Relaxed structures: I4/mmm ZrAl3(001) on Fm-3m TiN(100)

5 cells of ZrAl3(001) on 9 of TiN(100), with [120] along [011]; the film is strained by +0.5% and +0.5% in the plane and −0.2% along its normal. The learned potential PET-MAD placed the film on the substrate, for up to three pairs of terminations. DFT then relaxed up to 6 Å on each side of the interface, with the rest of the substrate held and the rest of the film rigid, and the same atoms of each slab alone.

The strained slab of I4/mmm ZrAl3(001) alone (60 Al and 20 Zr atoms), relaxed in r2SCAN+rVV10:
80
Lattice="8.9787 0 0 0 8.9787 0 0 0 28" pbc="T T F"
Al 6.59 1.786 6.48
Al 1.203 3.582 6.48
Al 4.794 5.377 6.48
Al 8.386 7.173 6.48
Al 2.999 8.969 6.48
Zr 0.305 0.888 6.697
Zr 3.897 2.684 6.697
Zr 7.488 4.479 6.697
Zr 2.101 6.275 6.697
Zr 5.692 8.071 6.697
Al 4.795 0.888 8.649
Al 2.101 1.786 8.649
Al 8.386 2.684 8.649
Al 5.692 3.581 8.649
Al 2.999 4.479 8.649
Al 0.305 5.377 8.649
Al 6.59 6.275 8.649
Al 3.897 7.173 8.649
Al 1.203 8.071 8.649
Al 7.488 8.969 8.649
Zr 0.305 0.888 10.684
Zr 3.897 2.684 10.684
Zr 7.488 4.479 10.684
Zr 2.101 6.275 10.684
Zr 5.692 8.071 10.684
Al 6.59 1.786 10.811
Al 1.203 3.581 10.811
Al 4.794 5.377 10.811
Al 8.386 7.173 10.811
Al 2.999 8.969 10.811
Al 4.794 0.887 12.955
Al 2.101 1.786 12.954
Al 8.385 2.683 12.955
Al 5.693 3.581 12.954
Al 2.998 4.479 12.955
Al 0.306 5.377 12.954
Al 6.589 6.274 12.955
Al 3.897 7.173 12.954
Al 1.202 8.07 12.955
Al 7.489 8.969 12.954
Al 0.305 0.889 15.089
Al 3.896 2.685 15.089
Al 7.488 4.481 15.089
Al 2.101 6.277 15.089
Al 5.692 8.072 15.089
Zr 6.59 1.787 15.207
Zr 1.203 3.583 15.207
Zr 4.794 5.378 15.207
Zr 8.386 7.174 15.207
Zr 2.999 8.97 15.207
Al 4.79 0.89 17.216
Al 2.096 1.787 17.217
Al 8.382 2.686 17.216
Al 5.687 3.583 17.217
Al 2.995 4.482 17.216
Al 0.3 5.378 17.217
Al 6.586 6.278 17.216
Al 3.892 7.174 17.217
Al 1.199 8.073 17.216
Al 7.483 8.97 17.217
Zr 6.586 1.786 19.244
Zr 1.199 3.582 19.244
Zr 4.791 5.378 19.244
Zr 8.382 7.173 19.244
Zr 2.995 8.969 19.244
Al 0.299 0.888 19.343
Al 3.891 2.684 19.343
Al 7.482 4.48 19.343
Al 2.095 6.276 19.343
Al 5.686 8.071 19.343
Al 4.791 0.888 21.435
Al 2.096 1.788 21.435
Al 8.382 2.683 21.435
Al 5.687 3.583 21.435
Al 2.995 4.479 21.435
Al 0.3 5.379 21.435
Al 6.586 6.275 21.435
Al 3.892 7.175 21.435
Al 1.199 8.071 21.435
Al 7.483 8.97 21.435

The interface (60 Al, 54 N, 54 Ti and 20 Zr atoms), relaxed in r2SCAN+rVV10:
188
Lattice="8.9787 0 0 0 8.9787 0 0 0 40.96" pbc="T T F"
N 0.001 0 6.528
N 2.994 0 6.528
N 5.987 0 6.528
N 0.001 2.993 6.528
N 2.994 2.993 6.528
N 5.987 2.993 6.528
N 0.001 5.985 6.528
N 2.994 5.985 6.528
N 5.987 5.985 6.528
Ti 1.496 1.494 6.711
Ti 4.489 1.494 6.711
Ti 7.482 1.494 6.711
Ti 1.496 4.487 6.711
Ti 4.489 4.487 6.711
Ti 7.482 4.487 6.711
Ti 1.496 7.48 6.711
Ti 4.489 7.48 6.711
Ti 7.482 7.48 6.711
N 1.496 1.495 8.691
N 4.489 1.495 8.691
N 7.482 1.495 8.691
Ti 2.991 2.991 8.712
Ti 5.984 2.991 8.712
Ti 8.976 2.991 8.712
N 1.496 4.488 8.691
N 4.489 4.488 8.691
N 7.482 4.488 8.691
Ti 2.991 5.984 8.712
Ti 5.984 5.984 8.712
Ti 8.976 5.984 8.712
N 1.496 7.481 8.691
N 4.489 7.481 8.691
N 7.482 7.481 8.691
Ti 2.991 8.977 8.712
Ti 5.984 8.977 8.712
Ti 8.976 8.977 8.712
Ti 1.494 1.496 10.792
Ti 4.487 1.496 10.792
Ti 7.48 1.496 10.792
N -0.001 2.992 10.821
N 2.992 2.992 10.821
N 5.985 2.992 10.821
Ti 1.494 4.489 10.792
Ti 4.487 4.489 10.792
Ti 7.48 4.489 10.792
N -0.001 5.984 10.821
N 2.992 5.984 10.821
N 5.985 5.984 10.821
Ti 1.494 7.482 10.792
Ti 4.487 7.482 10.792
Ti 7.48 7.482 10.792
N -0.001 8.977 10.821
N 2.992 8.977 10.821
N 5.985 8.977 10.821
Ti 2.994 0.001 12.911
Ti 5.981 0.009 12.92
Ti 8.976 0.003 12.91
N 1.495 1.497 12.888
N 4.488 1.497 12.913
N 7.479 1.497 12.913
Ti 3 2.995 12.92
Ti 8.968 2.99 12.92
N 1.494 4.488 12.888
N 4.488 4.489 12.913
N 7.48 4.488 12.914
Ti 2.992 5.982 12.911
Ti 5.987 5.977 12.92
Ti 8.974 5.985 12.911
N 1.495 7.482 12.872
N 4.489 7.482 12.888
N 7.479 7.483 12.888
Ti 5.984 2.993 12.951
N 2.986 -0.001 15.02
N 5.974 0.011 15.04
Ti 1.489 1.526 14.991
Ti 4.472 1.519 15.043
Ti 7.458 1.483 15.043
N 3 3.003 15.04
N 8.965 2.984 15.04
Ti 1.498 4.461 14.991
Ti 4.508 4.505 15.044
Ti 7.494 4.469 15.045
N 0.001 5.988 15.02
N 2.989 5.99 15.02
N 5.993 5.976 15.041
Ti 1.494 7.482 14.963
Ti 4.516 7.487 14.991
Ti 7.451 7.478 14.991
N 8.977 8.975 15.02
N 5.983 2.994 15.08
N 1.494 7.483 17.016
N 1.509 1.487 17.071
Ti 0.073 2.948 17.093
Ti 2.913 3.039 17.092
Ti 5.983 2.994 17.111
N 1.478 4.5 17.071
Ti 0.054 6.009 17.067
Ti 2.967 6.043 17.067
Ti 6.028 6.064 17.093
N 4.476 7.468 17.071
N 7.489 7.499 17.071
Ti 0.019 8.923 17.067
Ti 5.937 8.905 17.093
Ti 2.933 8.957 17.067
N 4.462 1.537 17.258
N 7.44 1.474 17.259
N 4.525 4.514 17.26
N 7.503 4.452 17.262
Al 7.264 1.259 19.274
Al 4.247 1.706 19.272
Al 7.717 4.284 19.275
Al 4.69 4.732 19.274
Al 0.763 0.291 19.719
Al 1.491 3.001 19.651
Al 2.215 5.713 19.719
Al 8.687 6.766 19.716
Al 5.975 7.492 19.651
Al 3.266 8.217 19.721
Zr 5.977 3 21.389
Al 5.074 0.298 21.671
Al 8.68 2.098 21.666
Al 3.274 3.905 21.668
Al 6.88 5.704 21.664
Al 1.487 7.49 21.745
Zr 2.402 1.226 21.787
Zr 0.572 4.777 21.785
Zr 4.202 6.576 21.786
Zr 7.753 8.404 21.786
Al 7.735 3.881 23.75
Al 0.583 0.317 23.81
Al 6.857 1.242 23.75
Al 4.218 2.121 23.751
Al 1.487 3.001 23.805
Al 5.096 4.76 23.75
Al 2.391 5.685 23.81
Al 8.661 6.586 23.809
Al 5.977 7.49 23.805
Al 3.292 8.395 23.81
Zr 2.385 1.205 25.812
Zr 5.977 3.001 25.812
Zr 0.59 4.797 25.812
Zr 4.181 6.593 25.812
Zr 7.773 8.388 25.812
Al 5.078 0.307 25.928
Al 8.67 2.103 25.928
Al 3.282 3.899 25.928
Al 6.874 5.694 25.928
Al 1.487 7.49 25.928
Al 0.59 0.308 28.063
Al 6.874 1.206 28.064
Al 4.181 2.104 28.063
Al 1.486 3.001 28.064
Al 7.773 3.9 28.063
Al 5.078 4.797 28.064
Al 2.386 5.695 28.063
Al 8.669 6.593 28.064
Al 5.977 7.491 28.063
Al 3.282 8.389 28.064
Al 2.388 1.207 30.149
Al 5.98 3.003 30.149
Al 0.592 4.798 30.149
Al 4.184 6.594 30.149
Al 7.775 8.39 30.149
Zr 5.083 0.309 30.317
Zr 8.674 2.105 30.317
Zr 3.287 3.901 30.317
Zr 6.879 5.696 30.317
Zr 1.491 7.492 30.317
Al 0.589 0.312 32.33
Al 6.875 1.21 32.33
Al 4.181 2.108 32.33
Al 1.488 3.006 32.33
Al 7.772 3.904 32.33
Al 5.079 4.801 32.33
Al 2.385 5.699 32.33
Al 8.671 6.597 32.33
Al 5.977 7.495 32.33
Al 3.283 8.393 32.33
Zr 5.076 0.31 34.279
Zr 8.668 2.106 34.279
Zr 3.281 3.902 34.279
Zr 6.872 5.697 34.279
Zr 1.485 7.493 34.279
Al 2.382 1.212 34.462
Al 5.973 3.008 34.462
Al 0.586 4.804 34.462
Al 4.177 6.599 34.462
Al 7.769 8.395 34.462

The strained slab of I4/mmm ZrAl3(001) alone (60 Al and 20 Zr atoms), relaxed in r2SCAN+rVV10:
80
Lattice="8.9787 0 0 0 8.9787 0 0 0 28" pbc="T T F"
Al 0.587 0.315 6.568
Al 6.872 1.212 6.568
Al 4.179 2.11 6.568
Al 1.485 3.008 6.568
Al 7.77 3.906 6.568
Al 5.076 4.803 6.568
Al 2.383 5.702 6.568
Al 8.668 6.599 6.568
Al 5.974 7.497 6.568
Al 3.281 8.395 6.568
Al 5.077 0.314 8.656
Zr 2.384 1.212 8.722
Al 8.668 2.11 8.656
Zr 5.975 3.008 8.722
Al 3.281 3.906 8.656
Zr 0.588 4.804 8.722
Al 6.873 5.702 8.656
Zr 4.179 6.6 8.722
Al 1.486 7.497 8.656
Zr 7.771 8.395 8.722
Al 0.589 0.315 10.775
Al 6.873 1.212 10.775
Al 4.18 2.11 10.775
Al 1.486 3.008 10.775
Al 7.772 3.906 10.775
Al 5.077 4.803 10.775
Al 2.385 5.702 10.775
Al 8.669 6.599 10.775
Al 5.976 7.498 10.775
Al 3.281 8.395 10.775
Zr 2.386 1.213 12.79
Zr 5.978 3.008 12.79
Zr 0.59 4.804 12.79
Zr 4.182 6.6 12.79
Zr 7.773 8.396 12.79
Al 5.079 0.315 12.905
Al 8.67 2.11 12.905
Al 3.283 3.906 12.905
Al 6.875 5.702 12.905
Al 1.487 7.497 12.905
Al 0.591 0.316 15.041
Al 6.874 1.213 15.042
Al 4.182 2.111 15.041
Al 1.487 3.009 15.042
Al 7.774 3.907 15.041
Al 5.078 4.804 15.042
Al 2.386 5.703 15.041
Al 8.67 6.6 15.042
Al 5.978 7.498 15.041
Al 3.283 8.396 15.042
Al 2.389 1.214 17.126
Al 5.98 3.01 17.126
Al 0.593 4.806 17.126
Al 4.185 6.602 17.126
Al 7.776 8.397 17.126
Zr 5.084 0.316 17.295
Zr 8.675 2.112 17.295
Zr 3.288 3.908 17.295
Zr 6.879 5.704 17.295
Zr 1.492 7.499 17.295
Al 0.59 0.32 19.307
Al 6.876 1.217 19.307
Al 4.182 2.115 19.307
Al 1.488 3.013 19.307
Al 7.773 3.911 19.307
Al 5.08 4.809 19.307
Al 2.386 5.707 19.307
Al 8.671 6.605 19.307
Al 5.977 7.503 19.307
Al 3.284 8.4 19.307
Zr 5.077 0.318 21.256
Zr 8.669 2.113 21.256
Zr 3.281 3.909 21.256
Zr 6.873 5.705 21.256
Zr 1.486 7.501 21.256
Al 2.382 1.22 21.44
Al 5.974 3.015 21.44
Al 0.587 4.811 21.44
Al 4.178 6.607 21.44
Al 7.77 8.402 21.44
